Relaxed surfaces of TaCoTe2 (P21/c)

Miller indices refer to the conventional cell with roughly a = 8.4 Å, b = 6.3 Å, c = 7.8 Å, beta = 115.8°. A slab's termination, or an adsorbate's site, needn't be the most stable one. Unless it was free, the lattice is the bulk crystal's, which may come from another functional.

A (100) slab (4 Co, 4 Ta and 8 Te atoms), relaxed in RPBE:
16
Lattice="6.3504 0 0 0 7.8097 0 0 0 19.5649" pbc="T T F"
Te 4.761 1.69 7.441
Te 4.764 5.595 7.441
Te 1.55 3.85 8.046
Te 1.626 7.754 8.046
Co 5.39 3.62 9.011
Co 4.136 7.525 9.011
Ta 3.036 1.986 9.668
Ta 0.139 5.891 9.668
Ta 6.211 1.159 9.897
Ta 3.314 5.064 9.897
Co 0.961 3.429 10.554
Co 2.215 7.334 10.554
Te 4.801 3.2 11.519
Te 4.725 7.105 11.519
Te 1.586 1.455 12.124
Te 1.589 5.359 12.124

A (100) slab with H added as an adsorbate (4 Co, 1 H, 4 Ta and 8 Te atoms), relaxed in RPBE with the first 8 atoms held:
17
Lattice="6.3504 0 0 0 7.8097 0 0 0 19.5649" pbc="T T F"
Te 4.761 1.69 6.191
Te 4.764 5.595 6.191
Te 1.55 3.85 6.796
Te 1.626 7.754 6.796
Co 5.39 3.62 7.761
Co 4.136 7.525 7.761
Ta 3.036 1.986 8.418
Ta 0.139 5.891 8.418
Ta 3.327 5.087 8.635
Ta 6.213 1.169 8.692
Co 0.965 3.447 9.299
Co 2.268 7.384 9.385
H 0.659 7.381 9.521
Te 4.787 3.231 10.263
Te 4.666 7.142 10.316
Te 1.603 1.566 10.928
Te 1.616 5.313 10.896

A (100) slab with H added as an adsorbate (4 Co, 1 H, 4 Ta and 8 Te atoms), relaxed in RPBE with the first 8 atoms held:
17
Lattice="6.3504 0 0 0 7.8097 0 0 0 19.5649" pbc="T T F"
Te 4.761 1.69 6.191
Te 4.764 5.595 6.191
Te 1.55 3.85 6.796
Te 1.626 7.754 6.796
Co 5.39 3.62 7.761
Co 4.136 7.525 7.761
Ta 3.036 1.986 8.418
Ta 0.139 5.891 8.418
Ta 6.227 1.19 8.643
Ta 3.323 5.093 8.64
Co 0.941 3.471 9.274
Co 2.283 7.403 9.506
Te 4.779 3.24 10.264
Te 4.803 7.144 10.273
Te 1.537 1.622 10.901
Te 1.609 5.282 10.88
H 2.288 7.383 11.003

A (100) slab with OH added as an adsorbate (4 Co, 1 H, 1 O, 4 Ta and 8 Te atoms), relaxed in RPBE with the first 8 atoms held:
18
Lattice="6.3504 0 0 0 7.8097 0 0 0 19.5649" pbc="T T F"
Te 4.761 1.69 6.191
Te 4.764 5.595 6.191
Te 1.55 3.85 6.796
Te 1.626 7.754 6.796
Co 5.39 3.62 7.761
Co 4.136 7.525 7.761
Ta 3.036 1.986 8.418
Ta 0.139 5.891 8.418
Ta 6.254 1.191 8.617
Ta 3.288 5.129 8.644
Co 0.95 3.385 9.381
Co 2.182 7.503 9.41
Te 4.736 7.191 10.248
Te 4.756 3.247 10.258
Te 1.589 5.411 10.869
Te 1.685 1.567 11.056
O 0.025 1.048 12.319
H 0.407 1.07 13.217

A (100) slab with OH added as an adsorbate (4 Co, 1 H, 1 O, 4 Ta and 8 Te atoms), relaxed in RPBE with the first 8 atoms held:
18
Lattice="6.3504 0 0 0 7.8097 0 0 0 19.5649" pbc="T T F"
Te 4.761 1.69 6.191
Te 4.764 5.595 6.191
Te 1.55 3.85 6.796
Te 1.626 7.754 6.796
Co 5.39 3.62 7.761
Co 4.136 7.525 7.761
Ta 3.036 1.986 8.418
Ta 0.139 5.891 8.418
Ta 6.189 1.187 8.641
Ta 3.322 5.049 8.689
Co 2.208 7.329 9.299
Co 0.93 3.451 9.361
Te 4.797 3.163 10.294
Te 4.734 7.107 10.263
Te 1.61 1.443 10.865
Te 1.575 5.39 10.898
O 4.463 2.436 12.302
H 4.765 3.133 12.914
